Relaxed surfaces of Ti3O5 (Cmcm)

Miller indices refer to the conventional cell with roughly a = 3.8 Å, b = 9.8 Å, c = 10.0 Å. A slab's termination, or an adsorbate's site, needn't be the most stable one. Unless it was free, the lattice is the bulk crystal's, which may come from another functional.

A (023) slab with H2O added as an adsorbate (2 H, 61 O and 36 Ti atoms), relaxed in r2SCAN+U with the first 30 atoms held:
99
Lattice="7.5208 0 0 1.875 17.9319 0 0 0 22.859" pbc="T T F"
O 1.858 6.89 6.238
O 5.63 6.773 6.276
O 3.764 1.163 6.535
O 7.519 1.005 6.621
O 5.528 3.568 6.731
O 1.979 3.523 6.756
Ti 7.507 2.879 6.988
O 3.778 8.984 7.028
O 7.479 8.999 7.008
O 1.873 15.225 7.009
O 5.637 15.214 7.002
Ti 3.739 2.891 7.112
Ti 1.864 8.371 7.295
Ti 5.638 8.356 7.314
Ti 5.634 17.377 7.271
Ti 1.874 17.319 7.402
Ti 1.874 5.496 7.479
Ti 5.607 5.452 7.507
Ti 3.768 14.758 7.468
Ti 7.504 14.758 7.479
O 3.716 16.927 7.559
O 7.552 16.931 7.576
O 7.458 4.893 7.796
O 3.797 5.074 7.866
O 3.77 12.703 7.855
O 7.5 12.708 7.856
Ti 3.76 10.809 8.048
Ti 7.498 10.816 8.044
O 5.633 10.111 8.404
O 1.867 10.174 8.355
O 5.672 7.176 8.689
O 1.838 7.262 8.687
O 3.723 2.536 8.905
O 7.518 2.57 8.937
O 1.878 17.529 9.317
O 5.645 17.499 9.295
O 3.761 14.973 9.418
O 7.508 14.982 9.424
O 1.829 4.808 9.664
O 5.673 4.762 9.681
Ti 3.772 16.857 9.726
Ti 7.515 16.861 9.738
Ti 7.513 4.236 9.844
Ti 3.74 4.341 9.859
Ti 3.752 13.083 9.882
Ti 7.516 13.089 9.893
O 3.788 10.857 10.121
O 7.481 10.871 10.106
O 1.875 12.725 10.286
O 5.632 12.686 10.315
Ti 3.771 1.322 10.483
Ti 7.531 1.403 10.52
Ti 5.641 10.447 10.506
Ti 1.872 10.522 10.509
Ti 5.607 6.695 10.637
Ti 1.873 6.76 10.628
O 1.873 0.846 10.74
O 5.658 0.85 10.744
O 5.657 8.68 10.929
O 7.48 6.101 11.009
O 3.783 6.16 10.993
O 1.836 8.648 10.967
O 3.789 3.094 11.446
O 7.539 3.212 11.409
O 3.721 16.374 11.696
O 7.564 16.376 11.706
O 3.755 13.486 12.04
O 7.517 13.494 12.045
O 5.666 10.929 12.419
Ti 1.872 12.792 12.358
Ti 5.636 12.839 12.353
O 3.772 0.488 12.511
O 7.529 0.633 12.611
O 1.836 10.932 12.551
Ti 1.894 0.187 12.839
Ti 5.648 0.186 12.849
O 1.915 6.699 12.791
O 5.58 6.712 12.86
Ti 5.629 8.824 12.914
Ti 1.874 8.855 12.916
Ti 7.512 6.236 13.077
Ti 3.744 15.247 13.085
Ti 7.534 15.248 13.093
Ti 3.771 2.72 13.224
Ti 3.738 6.293 13.19
Ti 7.524 2.785 13.334
O 3.766 8.611 13.338
O 7.5 8.396 13.399
O 1.879 14.633 13.412
O 5.635 14.645 13.386
O 1.971 2.022 13.566
O 5.568 2.018 13.581
O 3.778 4.366 13.82
O 7.518 4.55 13.87
O 3.762 16.824 14.106
O 7.521 16.824 14.117
H 3.77 5.39 15.445
O 3.635 6.356 15.397
H 4.309 6.786 15.93

A (023) slab with H2O added as an adsorbate (2 H, 61 O and 36 Ti atoms), relaxed in r2SCAN+U with the first 30 atoms held:
99
Lattice="7.5208 0 0 1.875 17.9319 0 0 0 22.859" pbc="T T F"
O 1.858 6.89 6.238
O 5.63 6.773 6.276
O 3.764 1.163 6.535
O 7.519 1.005 6.621
O 5.528 3.568 6.731
O 1.979 3.523 6.756
Ti 7.507 2.879 6.988
O 3.778 8.984 7.028
O 7.479 8.999 7.008
O 1.873 15.225 7.009
O 5.637 15.214 7.002
Ti 3.739 2.891 7.112
Ti 1.864 8.371 7.295
Ti 5.638 8.356 7.314
Ti 5.634 17.377 7.271
Ti 1.874 17.319 7.402
Ti 1.874 5.496 7.479
Ti 5.607 5.452 7.507
Ti 3.768 14.758 7.468
Ti 7.504 14.758 7.479
O 3.716 16.927 7.559
O 7.552 16.931 7.576
O 7.458 4.893 7.796
O 3.797 5.074 7.866
O 3.77 12.703 7.855
O 7.5 12.708 7.856
Ti 3.76 10.809 8.048
Ti 7.498 10.816 8.044
O 5.633 10.111 8.404
O 1.867 10.174 8.355
O 5.665 7.185 8.684
O 1.846 7.256 8.696
O 3.733 2.537 8.908
O 7.509 2.55 8.933
O 1.877 17.527 9.318
O 5.644 17.508 9.297
O 3.754 14.978 9.421
O 7.517 14.984 9.428
O 1.827 4.782 9.651
O 5.681 4.767 9.701
Ti 3.771 16.85 9.717
Ti 7.514 16.853 9.731
Ti 7.516 4.194 9.846
Ti 3.744 4.337 9.851
Ti 3.757 13.079 9.891
Ti 7.515 13.082 9.904
O 3.759 10.885 10.123
O 7.516 10.891 10.119
O 1.878 12.745 10.323
O 5.635 12.733 10.34
Ti 3.773 1.32 10.486
Ti 7.531 1.398 10.533
Ti 1.875 10.515 10.517
Ti 5.639 10.509 10.533
Ti 1.881 6.738 10.611
Ti 5.635 6.722 10.63
O 1.875 0.844 10.743
O 5.657 0.847 10.754
O 7.523 6.026 11.05
O 1.865 8.624 10.99
O 5.649 8.61 10.982
O 3.755 6.089 11.069
O 7.538 3.197 11.425
O 3.782 3.112 11.458
O 3.722 16.38 11.702
O 7.559 16.381 11.714
O 3.757 13.478 12.08
O 7.518 13.475 12.091
Ti 1.879 12.766 12.386
Ti 5.636 12.775 12.397
O 3.77 0.49 12.508
O 7.529 0.683 12.643
O 1.873 10.891 12.579
O 5.634 10.895 12.59
Ti 1.9 0.179 12.821
Ti 5.639 0.181 12.835
O 5.672 6.641 12.802
O 1.832 6.655 12.811
Ti 1.881 8.815 12.933
Ti 5.626 8.811 12.93
Ti 7.516 6.258 12.965
Ti 3.747 6.212 13.087
Ti 3.749 15.232 13.081
Ti 7.526 15.231 13.089
Ti 3.767 2.773 13.23
Ti 7.526 2.777 13.414
O 3.755 8.349 13.399
O 7.511 8.34 13.401
O 1.88 14.635 13.422
O 5.635 14.657 13.403
O 2.02 2.045 13.574
O 5.515 2.047 13.589
O 3.759 4.474 13.838
O 7.518 4.648 13.768
O 3.745 16.849 14.108
O 7.534 16.848 14.118
O 7.531 1.933 15.442
H 0.772 1.362 15.599
H 6.741 1.407 15.613

A (023) slab with H2O added as an adsorbate (2 H, 61 O and 36 Ti atoms), relaxed in r2SCAN+U with the first 30 atoms held:
99
Lattice="7.5208 0 0 1.875 17.9319 0 0 0 22.859" pbc="T T F"
O 1.858 6.89 6.238
O 5.63 6.773 6.276
O 3.764 1.163 6.535
O 7.519 1.005 6.621
O 5.528 3.568 6.731
O 1.979 3.523 6.756
Ti 7.507 2.879 6.988
O 3.778 8.984 7.028
O 7.479 8.999 7.008
O 1.873 15.225 7.009
O 5.637 15.214 7.002
Ti 3.739 2.891 7.112
Ti 1.864 8.371 7.295
Ti 5.638 8.356 7.314
Ti 5.634 17.377 7.271
Ti 1.874 17.319 7.402
Ti 1.874 5.496 7.479
Ti 5.607 5.452 7.507
Ti 3.768 14.758 7.468
Ti 7.504 14.758 7.479
O 3.716 16.927 7.559
O 7.552 16.931 7.576
O 7.458 4.893 7.796
O 3.797 5.074 7.866
O 3.77 12.703 7.855
O 7.5 12.708 7.856
Ti 3.76 10.809 8.048
Ti 7.498 10.816 8.044
O 5.633 10.111 8.404
O 1.867 10.174 8.355
O 5.665 7.185 8.684
O 1.845 7.256 8.696
O 3.732 2.537 8.908
O 7.51 2.55 8.934
O 1.877 17.525 9.318
O 5.645 17.506 9.296
O 3.754 14.978 9.421
O 7.517 14.983 9.427
O 1.826 4.781 9.652
O 5.68 4.765 9.702
Ti 3.771 16.85 9.717
Ti 7.515 16.852 9.73
Ti 7.516 4.191 9.849
Ti 3.744 4.337 9.851
Ti 3.757 13.079 9.891
Ti 7.515 13.081 9.904
O 3.759 10.884 10.123
O 7.516 10.889 10.12
O 1.878 12.745 10.323
O 5.634 12.733 10.34
Ti 3.772 1.318 10.484
Ti 7.53 1.397 10.532
Ti 1.875 10.515 10.517
Ti 5.638 10.507 10.533
Ti 1.879 6.737 10.61
Ti 5.635 6.719 10.628
O 1.874 0.845 10.743
O 5.656 0.846 10.751
O 1.863 8.623 10.991
O 5.652 8.608 10.983
O 7.522 6.025 11.05
O 3.754 6.089 11.068
O 7.534 3.194 11.427
O 3.784 3.111 11.455
O 3.723 16.379 11.701
O 7.56 16.378 11.712
O 3.756 13.476 12.082
O 7.519 13.474 12.092
Ti 1.878 12.765 12.385
Ti 5.636 12.773 12.398
O 3.77 0.49 12.504
O 7.529 0.678 12.636
O 1.873 10.889 12.579
O 5.634 10.891 12.59
Ti 1.899 0.182 12.819
Ti 5.639 0.182 12.831
O 5.672 6.637 12.802
O 1.831 6.653 12.812
Ti 1.88 8.813 12.933
Ti 5.625 8.809 12.929
Ti 7.517 6.255 12.965
Ti 3.747 6.212 13.086
Ti 3.751 15.233 13.08
Ti 7.528 15.232 13.088
Ti 3.767 2.774 13.228
Ti 7.528 2.777 13.42
O 3.754 8.348 13.397
O 7.51 8.335 13.398
O 1.881 14.637 13.42
O 5.637 14.658 13.402
O 2.018 2.047 13.572
O 5.516 2.046 13.584
O 3.755 4.474 13.836
O 7.521 4.642 13.774
O 7.538 16.849 14.116
O 3.747 16.851 14.106
O 7.532 1.887 15.428
H 0.78 1.32 15.565
H 6.747 1.344 15.573

A (023) slab with NH3 added as an adsorbate (3 H, 1 N, 60 O and 36 Ti atoms, net moment 2 μB), relaxed in r2SCAN+U with the first 30 atoms held:
100
Lattice="7.5208 0 0 1.875 17.9319 0 0 0 22.859" pbc="T T F"
O 1.858 6.89 6.238
O 5.63 6.773 6.276
O 3.764 1.163 6.535
O 7.519 1.005 6.621
O 5.528 3.568 6.731
O 1.979 3.523 6.756
Ti 7.507 2.879 6.988
O 3.778 8.984 7.028
O 7.479 8.999 7.008
O 1.873 15.225 7.009
O 5.637 15.214 7.002
Ti 3.739 2.891 7.112
Ti 1.864 8.371 7.295
Ti 5.638 8.356 7.314
Ti 5.634 17.377 7.271
Ti 1.874 17.319 7.402
Ti 1.874 5.496 7.479
Ti 5.607 5.452 7.507
Ti 3.768 14.758 7.468
Ti 7.504 14.758 7.479
O 3.716 16.927 7.559
O 7.552 16.931 7.576
O 7.458 4.893 7.796
O 3.797 5.074 7.866
O 3.77 12.703 7.855
O 7.5 12.708 7.856
Ti 3.76 10.809 8.048
Ti 7.498 10.816 8.044
O 5.633 10.111 8.404
O 1.867 10.174 8.355
O 5.672 7.171 8.676
O 1.836 7.29 8.704
O 3.73 2.532 8.908
O 7.527 2.56 8.937
O 1.878 17.535 9.324
O 5.646 17.513 9.299
O 3.767 14.981 9.419
O 7.504 14.984 9.426
O 1.838 4.794 9.645
O 5.663 4.732 9.669
Ti 3.773 16.858 9.726
Ti 7.514 16.858 9.739
Ti 7.517 4.232 9.839
Ti 3.734 4.33 9.832
Ti 3.762 13.076 9.867
Ti 7.511 13.076 9.882
O 3.779 10.841 10.124
O 7.491 10.831 10.123
O 1.877 12.743 10.232
O 5.635 12.663 10.309
Ti 3.771 1.326 10.49
Ti 7.53 1.419 10.527
Ti 5.651 6.698 10.592
Ti 1.853 6.789 10.618
Ti 5.634 10.417 10.565
Ti 1.876 10.486 10.609
O 1.869 0.867 10.744
O 5.66 0.868 10.751
O 7.486 6.08 10.899
O 3.771 6.148 10.973
O 5.608 8.654 10.981
O 1.874 8.609 11.263
O 7.532 3.244 11.443
O 3.777 3.127 11.471
O 3.744 16.408 11.716
O 7.535 16.403 11.726
O 3.788 13.586 11.985
O 7.49 13.573 12.004
Ti 5.634 12.847 12.339
Ti 1.883 12.958 12.272
O 5.631 10.95 12.433
O 3.766 0.527 12.516
O 1.912 11.179 12.532
O 7.525 0.639 12.644
O 1.894 6.308 12.644
O 5.582 6.386 12.69
Ti 1.901 0.183 12.845
Ti 5.631 0.179 12.855
Ti 7.482 5.939 13.018
Ti 3.774 6.073 12.971
Ti 5.607 8.593 13.036
Ti 3.767 15.262 13.106
Ti 7.513 15.257 13.114
Ti 3.765 2.723 13.231
Ti 1.798 8.311 13.275
Ti 7.52 2.703 13.36
O 1.882 14.702 13.431
O 5.635 14.642 13.45
O 1.994 2.036 13.572
O 5.534 2.029 13.582
O 7.504 7.915 13.631
O 3.695 7.85 13.695
O 3.764 4.442 13.85
O 7.487 4.402 14.033
O 7.491 16.848 14.134
O 3.79 16.852 14.125
H 1.957 10.653 14.232
N 1.876 9.869 14.895
H 2.681 9.83 15.504
H 1.044 9.984 15.455

A (023) slab with NH3 added as an adsorbate (3 H, 1 N, 60 O and 36 Ti atoms), relaxed in r2SCAN+U with the first 30 atoms held:
100
Lattice="7.5208 0 0 1.875 17.9319 0 0 0 22.859" pbc="T T F"
O 1.858 6.89 6.238
O 5.63 6.773 6.276
O 3.764 1.163 6.535
O 7.519 1.005 6.621
O 5.528 3.568 6.731
O 1.979 3.523 6.756
Ti 7.507 2.879 6.988
O 3.778 8.984 7.028
O 7.479 8.999 7.008
O 1.873 15.225 7.009
O 5.637 15.214 7.002
Ti 3.739 2.891 7.112
Ti 1.864 8.371 7.295
Ti 5.638 8.356 7.314
Ti 5.634 17.377 7.271
Ti 1.874 17.319 7.402
Ti 1.874 5.496 7.479
Ti 5.607 5.452 7.507
Ti 3.768 14.758 7.468
Ti 7.504 14.758 7.479
O 3.716 16.927 7.559
O 7.552 16.931 7.576
O 7.458 4.893 7.796
O 3.797 5.074 7.866
O 3.77 12.703 7.855
O 7.5 12.708 7.856
Ti 3.76 10.809 8.048
Ti 7.498 10.816 8.044
O 5.633 10.111 8.404
O 1.867 10.174 8.355
O 5.665 7.185 8.685
O 1.845 7.256 8.696
O 3.732 2.535 8.907
O 7.511 2.548 8.934
O 1.878 17.527 9.319
O 5.645 17.507 9.297
O 3.753 14.977 9.422
O 7.516 14.983 9.428
O 1.827 4.782 9.648
O 5.68 4.766 9.698
Ti 3.771 16.85 9.719
Ti 7.516 16.852 9.733
Ti 7.516 4.193 9.845
Ti 3.745 4.336 9.847
Ti 3.757 13.078 9.892
Ti 7.515 13.08 9.904
O 3.758 10.882 10.124
O 7.516 10.888 10.12
O 1.877 12.742 10.323
O 5.634 12.73 10.339
Ti 3.774 1.317 10.486
Ti 7.53 1.399 10.535
Ti 1.875 10.513 10.517
Ti 5.638 10.505 10.533
Ti 1.879 6.734 10.61
Ti 5.636 6.717 10.628
O 1.873 0.845 10.747
O 5.659 0.847 10.756
O 1.863 8.62 10.992
O 5.653 8.605 10.984
O 7.523 6.021 11.05
O 3.754 6.088 11.066
O 7.533 3.199 11.422
O 3.786 3.115 11.451
O 3.719 16.379 11.703
O 7.565 16.379 11.714
O 3.755 13.471 12.081
O 7.519 13.467 12.09
Ti 1.878 12.761 12.385
Ti 5.635 12.769 12.397
O 3.771 0.484 12.504
O 1.873 10.884 12.581
O 5.633 10.886 12.591
O 7.529 0.679 12.661
Ti 1.904 0.179 12.828
Ti 5.637 0.179 12.846
O 1.832 6.647 12.81
O 5.673 6.629 12.802
Ti 1.88 8.807 12.933
Ti 5.626 8.803 12.93
Ti 7.518 6.245 12.967
Ti 3.748 6.205 13.083
Ti 3.749 15.229 13.08
Ti 7.526 15.227 13.086
Ti 3.767 2.773 13.22
Ti 7.526 2.76 13.412
O 3.755 8.34 13.401
O 7.511 8.327 13.406
O 1.879 14.631 13.42
O 5.635 14.651 13.398
O 5.512 2.049 13.571
O 2.023 2.051 13.554
O 3.754 4.471 13.849
O 7.526 4.639 13.789
O 3.752 16.842 14.111
O 7.523 16.835 14.12
H 0.393 1.106 15.609
N 7.559 2.058 15.56
H 6.643 2.069 15.992
H 0.663 2.638 16.109

A (023) slab with NH3 added as an adsorbate (3 H, 1 N, 60 O and 36 Ti atoms), relaxed in r2SCAN+U with the first 30 atoms held:
100
Lattice="7.5208 0 0 1.875 17.9319 0 0 0 22.859" pbc="T T F"
O 1.858 6.89 6.238
O 5.63 6.773 6.276
O 3.764 1.163 6.535
O 7.519 1.005 6.621
O 5.528 3.568 6.731
O 1.979 3.523 6.756
Ti 7.507 2.879 6.988
O 3.778 8.984 7.028
O 7.479 8.999 7.008
O 1.873 15.225 7.009
O 5.637 15.214 7.002
Ti 3.739 2.891 7.112
Ti 1.864 8.371 7.295
Ti 5.638 8.356 7.314
Ti 5.634 17.377 7.271
Ti 1.874 17.319 7.402
Ti 1.874 5.496 7.479
Ti 5.607 5.452 7.507
Ti 3.768 14.758 7.468
Ti 7.504 14.758 7.479
O 3.716 16.927 7.559
O 7.552 16.931 7.576
O 7.458 4.893 7.796
O 3.797 5.074 7.866
O 3.77 12.703 7.855
O 7.5 12.708 7.856
Ti 3.76 10.809 8.048
Ti 7.498 10.816 8.044
O 5.633 10.111 8.404
O 1.867 10.174 8.355
O 5.669 7.185 8.683
O 1.84 7.256 8.694
O 3.727 2.54 8.915
O 7.5 2.556 8.926
O 1.878 17.507 9.317
O 5.645 17.52 9.293
O 3.76 14.98 9.423
O 7.511 14.985 9.428
O 1.831 4.784 9.64
O 5.679 4.771 9.693
Ti 3.786 16.85 9.716
Ti 7.501 16.853 9.729
Ti 7.516 4.23 9.813
Ti 3.745 4.325 9.881
Ti 3.76 13.079 9.891
Ti 7.516 13.082 9.904
O 3.76 10.888 10.122
O 7.517 10.893 10.119
O 5.636 12.733 10.341
O 1.88 12.752 10.321
Ti 3.782 1.354 10.513
Ti 7.547 1.361 10.483
Ti 1.876 10.519 10.519
Ti 5.639 10.509 10.533
Ti 1.879 6.74 10.611
Ti 5.638 6.724 10.631
O 1.894 0.838 10.748
O 5.652 0.838 10.751
O 7.525 6.01 11.035
O 1.865 8.627 10.989
O 5.655 8.612 10.982
O 3.756 6.091 11.07
O 7.541 3.176 11.371
O 3.79 3.12 11.517
O 3.784 16.387 11.707
O 7.513 16.385 11.715
O 3.763 13.484 12.081
O 7.519 13.481 12.09
Ti 1.881 12.776 12.382
Ti 5.639 12.772 12.4
O 3.78 0.599 12.61
O 7.54 0.594 12.567
O 1.878 10.9 12.579
O 5.633 10.894 12.592
Ti 1.894 0.184 12.819
Ti 5.667 0.186 12.821
O 5.674 6.643 12.792
O 1.834 6.659 12.797
Ti 1.875 8.815 12.933
Ti 5.634 8.808 12.931
Ti 7.52 6.243 12.973
Ti 3.75 6.217 13.085
Ti 3.765 15.236 13.087
Ti 7.52 15.237 13.095
Ti 3.78 2.761 13.339
Ti 7.541 2.771 13.266
O 3.756 8.344 13.398
O 7.513 8.357 13.415
O 5.64 14.645 13.428
O 1.884 14.654 13.411
O 1.89 2.109 13.516
O 5.669 2.109 13.523
O 7.524 4.68 13.797
O 3.763 4.479 13.875
O 3.77 16.853 14.108
O 7.528 16.855 14.114
H 3.847 0.964 15.539
N 3.782 1.979 15.511
H 2.931 2.245 15.992
H 4.574 2.351 16.022

A (023) slab with NH3 added as an adsorbate (3 H, 1 N, 60 O and 36 Ti atoms), relaxed in r2SCAN+U with the first 30 atoms held:
100
Lattice="7.5208 0 0 1.875 17.9319 0 0 0 22.859" pbc="T T F"
O 1.858 6.89 6.238
O 5.63 6.773 6.276
O 3.764 1.163 6.535
O 7.519 1.005 6.621
O 5.528 3.568 6.731
O 1.979 3.523 6.756
Ti 7.507 2.879 6.988
O 3.778 8.984 7.028
O 7.479 8.999 7.008
O 1.873 15.225 7.009
O 5.637 15.214 7.002
Ti 3.739 2.891 7.112
Ti 1.864 8.371 7.295
Ti 5.638 8.356 7.314
Ti 5.634 17.377 7.271
Ti 1.874 17.319 7.402
Ti 1.874 5.496 7.479
Ti 5.607 5.452 7.507
Ti 3.768 14.758 7.468
Ti 7.504 14.758 7.479
O 3.716 16.927 7.559
O 7.552 16.931 7.576
O 7.458 4.893 7.796
O 3.797 5.074 7.866
O 3.77 12.703 7.855
O 7.5 12.708 7.856
Ti 3.76 10.809 8.048
Ti 7.498 10.816 8.044
O 5.633 10.111 8.404
O 1.867 10.174 8.355
O 5.67 7.177 8.677
O 1.843 7.264 8.699
O 3.732 2.537 8.911
O 7.515 2.55 8.932
O 1.877 17.531 9.321
O 5.645 17.515 9.298
O 3.754 14.982 9.423
O 7.517 14.988 9.43
O 1.832 4.789 9.635
O 5.68 4.765 9.693
Ti 3.774 16.854 9.722
Ti 7.512 16.856 9.735
Ti 7.524 4.218 9.805
Ti 3.742 4.339 9.851
Ti 3.755 13.079 9.888
Ti 7.515 13.081 9.901
O 3.754 10.883 10.125
O 7.518 10.888 10.122
O 1.877 12.745 10.318
O 5.633 12.728 10.332
Ti 3.77 1.327 10.497
Ti 7.529 1.39 10.527
Ti 1.873 10.503 10.53
Ti 5.636 10.506 10.526
Ti 5.638 6.712 10.62
Ti 1.882 6.772 10.632
O 1.873 0.852 10.755
O 5.655 0.856 10.763
O 5.65 8.604 10.946
O 7.535 6.022 11.035
O 1.862 8.62 11.036
O 3.749 6.09 11.056
O 7.541 3.205 11.395
O 3.779 3.119 11.469
O 3.734 16.389 11.707
O 7.544 16.39 11.717
O 3.758 13.477 12.072
O 7.515 13.472 12.083
Ti 1.878 12.779 12.374
Ti 5.634 12.767 12.386
O 3.768 0.525 12.546
O 7.526 0.663 12.648
O 1.874 10.905 12.603
O 5.631 10.889 12.589
O 5.67 6.608 12.771
Ti 1.895 0.183 12.856
Ti 5.638 0.182 12.865
O 1.831 6.643 12.852
Ti 5.623 8.785 12.89
Ti 7.521 6.245 12.952
Ti 1.879 8.846 13.042
Ti 3.748 6.201 13.071
Ti 3.756 15.232 13.077
Ti 7.52 15.23 13.085
Ti 3.764 2.764 13.241
Ti 7.519 2.787 13.295
O 3.788 8.317 13.379
O 7.474 8.309 13.384
O 1.88 14.635 13.412
O 5.634 14.643 13.403
O 1.976 2.067 13.573
O 5.555 2.065 13.582
O 3.757 4.463 13.843
O 7.511 4.629 13.765
O 3.762 16.827 14.112
O 7.52 16.828 14.121
N 1.889 9.373 15.278
H 2.534 10.138 15.438
H 8.486 9.681 15.558
H 2.16 8.616 15.894

A (023) slab with NH3 added as an adsorbate (3 H, 1 N, 60 O and 36 Ti atoms), relaxed in r2SCAN+U with the first 30 atoms held:
100
Lattice="7.5208 0 0 1.875 17.9319 0 0 0 22.859" pbc="T T F"
O 1.858 6.89 6.238
O 5.63 6.773 6.276
O 3.764 1.163 6.535
O 7.519 1.005 6.621
O 5.528 3.568 6.731
O 1.979 3.523 6.756
Ti 7.507 2.879 6.988
O 3.778 8.984 7.028
O 7.479 8.999 7.008
O 1.873 15.225 7.009
O 5.637 15.214 7.002
Ti 3.739 2.891 7.112
Ti 1.864 8.371 7.295
Ti 5.638 8.356 7.314
Ti 5.634 17.377 7.271
Ti 1.874 17.319 7.402
Ti 1.874 5.496 7.479
Ti 5.607 5.452 7.507
Ti 3.768 14.758 7.468
Ti 7.504 14.758 7.479
O 3.716 16.927 7.559
O 7.552 16.931 7.576
O 7.458 4.893 7.796
O 3.797 5.074 7.866
O 3.77 12.703 7.855
O 7.5 12.708 7.856
Ti 3.76 10.809 8.048
Ti 7.498 10.816 8.044
O 5.633 10.111 8.404
O 1.867 10.174 8.355
O 5.666 7.186 8.685
O 1.846 7.256 8.696
O 3.732 2.535 8.908
O 7.51 2.548 8.936
O 1.877 17.526 9.319
O 5.645 17.507 9.297
O 3.754 14.978 9.422
O 7.516 14.983 9.428
O 1.827 4.783 9.649
O 5.68 4.767 9.698
Ti 3.771 16.851 9.719
Ti 7.515 16.852 9.732
Ti 7.516 4.193 9.845
Ti 3.744 4.337 9.847
Ti 3.757 13.078 9.891
Ti 7.515 13.081 9.904
O 3.759 10.882 10.123
O 7.516 10.888 10.12
O 1.878 12.743 10.322
O 5.635 12.73 10.339
Ti 3.773 1.318 10.486
Ti 7.53 1.397 10.536
Ti 1.875 10.513 10.517
Ti 5.639 10.505 10.533
Ti 1.88 6.735 10.609
Ti 5.636 6.717 10.628
O 1.873 0.845 10.749
O 5.658 0.846 10.757
O 7.523 6.024 11.05
O 1.863 8.621 10.992
O 5.653 8.606 10.984
O 3.755 6.088 11.066
O 7.533 3.199 11.42
O 3.786 3.115 11.45
O 3.722 16.379 11.703
O 7.562 16.379 11.714
O 3.757 13.471 12.08
O 7.519 13.469 12.09
Ti 1.879 12.762 12.384
Ti 5.637 12.769 12.397
O 3.771 0.483 12.509
O 1.874 10.885 12.58
O 5.634 10.886 12.591
O 7.529 0.682 12.659
Ti 1.902 0.18 12.829
Ti 5.637 0.18 12.844
O 1.833 6.648 12.812
O 5.673 6.632 12.802
Ti 1.882 8.809 12.933
Ti 5.627 8.804 12.93
Ti 7.519 6.248 12.966
Ti 3.749 6.206 13.084
Ti 3.752 15.229 13.08
Ti 7.528 15.228 13.087
Ti 3.768 2.773 13.22
Ti 7.527 2.766 13.416
O 3.756 8.343 13.402
O 7.512 8.328 13.404
O 1.881 14.631 13.42
O 5.637 14.653 13.4
O 2.023 2.052 13.555
O 5.512 2.05 13.572
O 3.756 4.471 13.848
O 7.524 4.642 13.788
O 3.748 16.841 14.109
O 7.534 16.837 14.12
H 0.186 1.044 15.584
N 7.546 2.047 15.559
H 6.666 2.223 16.029
H 0.772 2.481 16.089

A (023) slab (60 O and 36 Ti atoms), relaxed in r2SCAN+U with the first 30 atoms held:
96
Lattice="7.5208 0 0 1.875 17.9319 0 0 0 22.859" pbc="T T F"
O 1.858 6.89 6.238
O 5.63 6.773 6.276
O 3.764 1.163 6.535
O 7.519 1.005 6.621
O 5.528 3.568 6.731
O 1.979 3.523 6.756
Ti 7.507 2.879 6.988
O 3.778 8.984 7.028
O 7.479 8.999 7.008
O 1.873 15.225 7.009
O 5.637 15.214 7.002
Ti 3.739 2.891 7.112
Ti 1.864 8.371 7.295
Ti 5.638 8.356 7.314
Ti 5.634 17.377 7.271
Ti 1.874 17.319 7.402
Ti 1.874 5.496 7.479
Ti 5.607 5.452 7.507
Ti 3.768 14.758 7.468
Ti 7.504 14.758 7.479
O 3.716 16.927 7.559
O 7.552 16.931 7.576
O 7.458 4.893 7.796
O 3.797 5.074 7.866
O 3.77 12.703 7.855
O 7.5 12.708 7.856
Ti 3.76 10.809 8.048
Ti 7.498 10.816 8.044
O 5.633 10.111 8.404
O 1.867 10.174 8.355
O 5.668 7.183 8.683
O 1.843 7.255 8.695
O 3.732 2.535 8.911
O 7.511 2.55 8.932
O 1.877 17.531 9.32
O 5.645 17.512 9.298
O 3.754 14.98 9.423
O 7.517 14.986 9.429
O 1.83 4.784 9.641
O 5.679 4.768 9.692
Ti 3.774 16.853 9.723
Ti 7.513 16.855 9.737
Ti 7.517 4.212 9.809
Ti 3.746 4.333 9.854
Ti 3.757 13.079 9.892
Ti 7.515 13.081 9.904
O 3.759 10.882 10.122
O 7.516 10.886 10.119
O 1.877 12.74 10.319
O 5.634 12.727 10.336
Ti 3.77 1.322 10.497
Ti 7.529 1.387 10.528
Ti 1.875 10.513 10.516
Ti 5.639 10.505 10.531
Ti 1.883 6.738 10.612
Ti 5.636 6.721 10.631
O 1.873 0.852 10.752
O 5.656 0.855 10.761
O 7.524 6.021 11.044
O 1.866 8.62 10.99
O 5.651 8.605 10.981
O 3.756 6.084 11.067
O 7.537 3.202 11.396
O 3.781 3.113 11.468
O 3.733 16.389 11.707
O 7.548 16.388 11.717
O 3.757 13.466 12.075
O 7.518 13.465 12.084
Ti 1.878 12.761 12.383
Ti 5.636 12.765 12.395
O 3.769 0.525 12.546
O 7.528 0.661 12.646
O 1.873 10.883 12.577
O 5.634 10.882 12.588
O 1.834 6.647 12.809
O 5.672 6.63 12.799
Ti 1.896 0.177 12.857
Ti 5.64 0.178 12.866
Ti 1.883 8.809 12.933
Ti 5.625 8.804 12.93
Ti 7.519 6.25 12.963
Ti 3.748 6.201 13.087
Ti 3.754 15.226 13.077
Ti 7.524 15.226 13.084
Ti 3.765 2.757 13.241
Ti 7.523 2.781 13.296
O 3.755 8.341 13.395
O 7.512 8.327 13.393
O 1.88 14.634 13.404
O 5.636 14.644 13.392
O 1.976 2.066 13.569
O 5.558 2.064 13.579
O 3.756 4.461 13.836
O 7.522 4.632 13.755
O 3.764 16.825 14.11
O 7.519 16.823 14.119
